Relaxed structures: I41/amd ThSiO4(110) on Pna21 CdP2(010)

3 cells of ThSiO4(110) on 2 of CdP2(010), with [1-10] along [001]; the film is strained by +4.5% and +2.6% in the plane and −5.1% along its normal. The learned potential PET-MAD placed the film on the substrate, for up to three pairs of terminations. DFT then relaxed up to 6 Å on each side of the interface, with the rest of the substrate held and the rest of the film rigid, and the same atoms of each slab alone.

The interface (28 Cd, 96 O, 56 P, 24 Si and 24 Th atoms), relaxed in r2SCAN+rVV10:
228
Lattice="-10.3401 0 0 -5.1701 -9.9192 0 0 0 51.84" pbc="T T F"
Cd -10.474 -8.711 6.544
Cd -5.304 -8.711 6.544
P -7.185 -0.332 6.966
P -2.014 -0.332 6.966
P -13.646 -8.752 8.026
P -8.476 -8.752 8.026
P -5.917 -1.352 8.425
P -0.747 -1.352 8.425
Cd -13.123 -6.57 9.192
Cd -7.952 -6.57 9.192
P -9.641 -0.004 9.469
P -4.471 -0.004 9.469
P -9.675 -4.74 9.587
P -4.505 -4.74 9.587
Cd -7.695 -1.546 10.297
Cd -2.525 -1.546 10.297
P -11.091 -6.108 10.638
P -5.921 -6.108 10.638
P -8.575 -3.765 11.193
P -3.405 -3.765 11.193
Cd -10.355 -8.405 11.446
Cd -5.185 -8.405 11.446
P -12.168 -4.992 12.154
P -6.998 -4.992 12.154
P -6.983 -0.062 12.368
P -1.813 -0.062 12.368
Cd -10.337 -3.439 13.053
Cd -5.167 -3.439 13.053
P -13.72 -8.733 13.276
P -8.55 -8.733 13.276
P -5.965 -1.186 13.911
P -0.795 -1.186 13.911
Cd -12.922 -6.48 14.135
Cd -7.752 -6.48 14.135
P -14.738 -9.857 14.82
P -9.568 -9.857 14.82
P -9.568 -4.897 15.069
P -4.398 -4.897 15.069
Cd -7.752 -1.521 15.754
Cd -2.582 -1.521 15.754
P -11.135 -6.145 15.977
P -5.965 -6.145 15.977
P -8.55 -3.774 16.612
P -3.38 -3.774 16.612
Cd -10.337 -8.398 16.836
Cd -5.167 -8.398 16.836
P -12.153 -5.022 17.521
P -6.983 -5.022 17.521
P -6.983 -0.062 17.77
P -1.813 -0.062 17.77
Cd -10.337 -3.439 18.455
Cd -5.167 -3.439 18.455
P -13.72 -8.733 18.678
P -8.55 -8.733 18.678
P -5.965 -1.186 19.314
P -0.795 -1.186 19.314
Cd -12.922 -6.48 19.537
Cd -7.752 -6.48 19.537
P -14.729 -9.85 20.233
P -9.594 -9.843 20.237
P -9.565 -4.898 20.463
P -4.322 -4.806 20.493
Cd -2.616 -1.527 21.105
Cd -7.756 -1.476 21.194
P -5.898 -6.112 21.317
P -11.138 -6.166 21.39
P -8.439 -3.835 21.989
P -3.276 -3.791 22.123
Cd -4.958 -8.255 22.228
Cd -10.245 -8.344 22.34
P -6.974 -9.71 22.842
P -7.039 -5.261 22.965
P -12.262 -5.316 23.061
P -12.201 -9.841 23.236
Cd -5.387 -3.423 23.553
Cd -10.344 -3.776 23.698
P -0.752 -1.273 23.968
P -8.344 -8.531 24.137
P -13.753 -8.615 24.275
P -5.994 -1.207 24.649
P -9.415 -0.496 25.139
P -4.136 -0.083 25.327
Cd -8.204 -3.047 25.467
Cd -2.74 -2.147 25.461
O -15.234 -9.845 26.623
O -6.059 -5.481 26.735
O -4.45 -3.191 26.691
O -10.058 -6.343 26.779
O -11.641 -8.69 27.098
O -1.195 -2.227 27.064
Si -5.336 -4.234 27.541
Th -5.532 -0.775 27.642
Si -10.706 -7.525 27.692
Th -5.45 -7.396 27.664
Th -10.573 -4.364 27.709
Si -10.714 -1.009 27.74
O -6.354 -3.196 28.388
O -6.334 -9.731 28.546
O -9.628 -8.517 28.527
O -4.461 -5.321 28.518
O -9.607 -1.935 28.532
O -11.545 -6.437 28.676
O -14.148 -8.119 29.128
O -3.746 -1.469 29.136
O -7.076 -6.936 29.158
O -8.899 -4.816 29.166
O -1.954 -3.701 29.229
O -7.16 -0.374 29.252
Si -13.251 -9.176 30.049
Si -7.998 -5.885 30.047
Th -7.987 -2.575 30.039
Si -2.872 -2.566 30.013
Th -8.043 -9.203 30.055
Th -13.207 -5.851 30.115
O -12.362 -8.111 30.938
O -8.888 -6.948 30.923
O -7.11 -4.802 30.904
O -3.794 -3.607 30.912
O -1.968 -1.501 30.902
O -8.977 -0.322 30.928
O -9.736 -9.756 31.578
O -6.345 -8.598 31.58
O -4.571 -6.447 31.587
O -11.509 -5.311 31.611
O -9.718 -3.161 31.566
O -6.343 -1.992 31.586
Th -10.618 -7.528 32.451
Si -5.447 -7.528 32.453
Si -10.617 -4.222 32.453
Th -5.448 -4.221 32.451
Th -10.618 -0.915 32.451
Si -5.447 -0.915 32.453
O -11.514 -9.759 33.326
O -4.551 -8.607 33.321
O -6.344 -6.452 33.326
O -9.721 -5.301 33.321
O -11.514 -3.146 33.326
O -4.551 -1.995 33.321
O -8.932 -8.105 33.97
O -12.307 -6.952 33.969
O -3.762 -4.798 33.97
O -7.137 -3.646 33.969
O -8.932 -1.492 33.97
O -1.967 -0.339 33.969
Th -13.203 -9.178 34.842
Si -8.034 -9.181 34.839
Si -13.204 -5.875 34.839
Th -8.033 -5.872 34.842
Si -8.034 -2.568 34.839
Th -2.862 -2.565 34.842
O -7.14 -8.107 35.712
O -3.76 -6.95 35.712
O -12.31 -4.801 35.712
O -8.93 -3.643 35.712
O -7.14 -1.494 35.712
O -3.76 -0.337 35.712
O -14.893 -9.758 36.361
O -11.515 -8.6 36.357
O -9.723 -6.452 36.361
O -6.345 -5.293 36.357
O -4.553 -3.145 36.361
O -1.175 -1.987 36.357
Si -10.617 -7.528 37.231
Th -5.448 -7.528 37.23
Th -10.618 -4.221 37.23
Si -5.447 -4.222 37.231
Si -10.617 -0.915 37.231
Th -5.448 -0.915 37.23
O -6.344 -9.759 38.104
O -9.721 -8.607 38.1
O -11.514 -6.452 38.104
O -4.551 -5.301 38.1
O -6.344 -3.146 38.104
O -9.721 -1.995 38.1
O -14.102 -8.105 38.748
O -7.137 -6.952 38.747
O -8.932 -4.798 38.748
O -1.967 -3.646 38.747
O -3.762 -1.492 38.748
O -7.137 -0.339 38.747
Si -13.204 -9.181 39.618
Th -8.033 -9.178 39.62
Th -13.203 -5.872 39.62
Si -8.034 -5.875 39.618
Th -8.033 -2.565 39.62
Si -2.864 -2.568 39.618
O -12.329 -8.096 40.486
O -8.912 -6.96 40.483
O -7.159 -4.79 40.486
O -3.742 -3.654 40.483
O -1.989 -1.483 40.486
O -8.912 -0.347 40.483
O -9.745 -9.76 41.118
O -6.325 -8.596 41.119
O -4.575 -6.454 41.118
O -11.495 -5.29 41.119
O -9.745 -3.147 41.118
O -6.325 -1.983 41.119
Th -10.617 -7.525 41.987
Si -5.448 -7.525 42
Si -10.618 -4.219 42
Th -5.447 -4.218 41.987
Th -10.617 -0.912 41.987
Si -5.448 -0.913 42
O -11.557 -9.766 42.862
O -4.511 -8.594 42.863
O -6.387 -6.459 42.862
O -9.681 -5.287 42.863
O -11.557 -3.153 42.862
O -4.511 -1.981 42.863
O -9.063 -8.196 43.534
O -12.176 -6.854 43.529
O -3.893 -4.89 43.534
O -7.006 -3.548 43.529
O -9.063 -1.584 43.534
O -1.836 -0.241 43.529
Th -13.205 -9.179 44.319
Th -8.035 -5.872 44.319
Th -2.865 -2.566 44.319
Si -8.031 -9.178 44.468
Si -13.202 -5.872 44.468
Si -8.031 -2.565 44.468
O -7.407 -7.874 45.254
O -13.821 -7.172 45.258
O -12.577 -4.568 45.254
O -8.65 -3.866 45.258
O -7.407 -1.262 45.254
O -3.48 -0.56 45.258

The strained slab of I41/amd ThSiO4(110) alone (96 O, 24 Si and 24 Th atoms), relaxed in r2SCAN+rVV10:
144
Lattice="-10.3401 0 0 -5.1701 -9.9192 0 0 0 32" pbc="T T F"
O -15.08 -9.455 6.754
O -11.159 -8.724 6.753
O -9.91 -6.149 6.754
O -5.989 -5.417 6.753
O -4.739 -2.842 6.754
O -11.159 -2.111 6.753
Si -10.534 -7.436 7.557
Si -5.364 -4.13 7.557
Si -10.534 -0.824 7.557
Th -5.365 -7.436 7.676
Th -10.535 -4.13 7.676
Th -5.365 -0.824 7.676
O -6.398 -9.774 8.482
O -9.5 -8.406 8.482
O -11.568 -6.467 8.482
O -4.33 -5.1 8.482
O -6.398 -3.161 8.482
O -9.5 -1.793 8.482
O -14.055 -8.025 9.156
O -7.014 -6.848 9.156
O -8.885 -4.719 9.156
O -12.184 -3.542 9.156
O -3.715 -1.413 9.156
O -7.014 -0.236 9.156
Si -13.12 -9.09 10.019
Th -7.95 -9.09 10.036
Th -13.12 -5.784 10.036
Si -7.95 -5.784 10.019
Th -7.95 -2.477 10.036
Si -2.78 -2.478 10.019
O -12.239 -8.02 10.901
O -8.831 -6.855 10.9
O -7.069 -4.714 10.901
O -3.66 -3.548 10.9
O -1.899 -1.407 10.901
O -8.831 -0.242 10.9
O -9.654 -9.665 11.54
O -6.246 -8.514 11.539
O -4.484 -6.359 11.54
O -11.416 -5.208 11.539
O -9.654 -3.053 11.54
O -6.246 -1.902 11.539
Th -10.535 -7.437 12.415
Si -5.365 -7.437 12.417
Si -10.535 -4.131 12.417
Th -5.365 -4.131 12.415
Th -10.535 -0.824 12.415
Si -5.365 -0.825 12.417
O -11.431 -9.668 13.29
O -4.468 -8.517 13.285
O -6.261 -6.362 13.29
O -9.638 -5.21 13.285
O -11.431 -3.055 13.29
O -4.468 -1.904 13.285
O -8.849 -8.014 13.934
O -12.225 -6.861 13.933
O -3.679 -4.708 13.934
O -7.054 -3.555 13.933
O -8.849 -1.401 13.934
O -1.885 -0.248 13.933
Th -13.12 -9.087 14.806
Si -7.952 -9.09 14.803
Si -13.122 -5.784 14.803
Th -7.95 -5.781 14.806
Si -7.952 -2.478 14.803
Th -2.78 -2.474 14.806
O -7.057 -8.016 15.676
O -3.677 -6.859 15.676
O -12.227 -4.71 15.676
O -8.847 -3.553 15.676
O -7.057 -1.403 15.676
O -3.677 -0.246 15.676
O -14.81 -9.668 16.325
O -11.432 -8.509 16.321
O -9.64 -6.361 16.325
O -6.262 -5.203 16.321
O -4.47 -3.055 16.325
O -1.092 -1.896 16.321
Si -10.535 -7.437 17.195
Th -5.365 -7.437 17.193
Th -10.535 -4.131 17.193
Si -5.365 -4.131 17.195
Si -10.535 -0.825 17.195
Th -5.365 -0.824 17.193
O -6.261 -9.668 18.068
O -9.638 -8.517 18.064
O -11.431 -6.362 18.068
O -4.468 -5.21 18.064
O -6.261 -3.055 18.068
O -9.638 -1.904 18.064
O -14.019 -8.014 18.712
O -7.054 -6.861 18.711
O -8.849 -4.708 18.712
O -1.885 -3.555 18.711
O -3.679 -1.401 18.712
O -7.054 -0.248 18.711
Si -13.122 -9.09 19.582
Th -7.95 -9.087 19.584
Th -13.12 -5.781 19.584
Si -7.952 -5.784 19.582
Th -7.95 -2.474 19.584
Si -2.781 -2.478 19.582
O -12.247 -8.005 20.45
O -8.829 -6.87 20.447
O -7.077 -4.699 20.45
O -3.659 -3.563 20.447
O -1.907 -1.393 20.45
O -8.829 -0.257 20.447
O -9.662 -9.669 21.082
O -6.242 -8.505 21.083
O -4.492 -6.363 21.082
O -11.412 -5.199 21.083
O -9.662 -3.057 21.082
O -6.242 -1.892 21.083
Th -10.535 -7.434 21.951
Si -5.366 -7.435 21.964
Si -10.536 -4.128 21.964
Th -5.364 -4.127 21.951
Th -10.535 -0.821 21.951
Si -5.366 -0.822 21.964
O -11.474 -9.675 22.826
O -14.769 -8.503 22.826
O -6.304 -6.369 22.826
O -9.599 -5.197 22.826
O -11.474 -3.062 22.826
O -4.428 -1.89 22.826
O -8.98 -8.106 23.498
O -12.093 -6.763 23.493
O -3.81 -4.799 23.498
O -6.923 -3.457 23.493
O -8.98 -1.493 23.498
O -1.753 -0.151 23.493
Th -13.122 -9.088 24.283
Th -7.952 -5.782 24.283
Th -2.782 -2.475 24.283
Si -7.949 -9.087 24.431
Si -13.119 -5.781 24.431
Si -7.949 -2.474 24.431
O -7.324 -7.784 25.218
O -13.738 -7.082 25.222
O -12.495 -4.477 25.218
O -8.568 -3.775 25.222
O -7.324 -1.171 25.218
O -3.398 -0.469 25.222
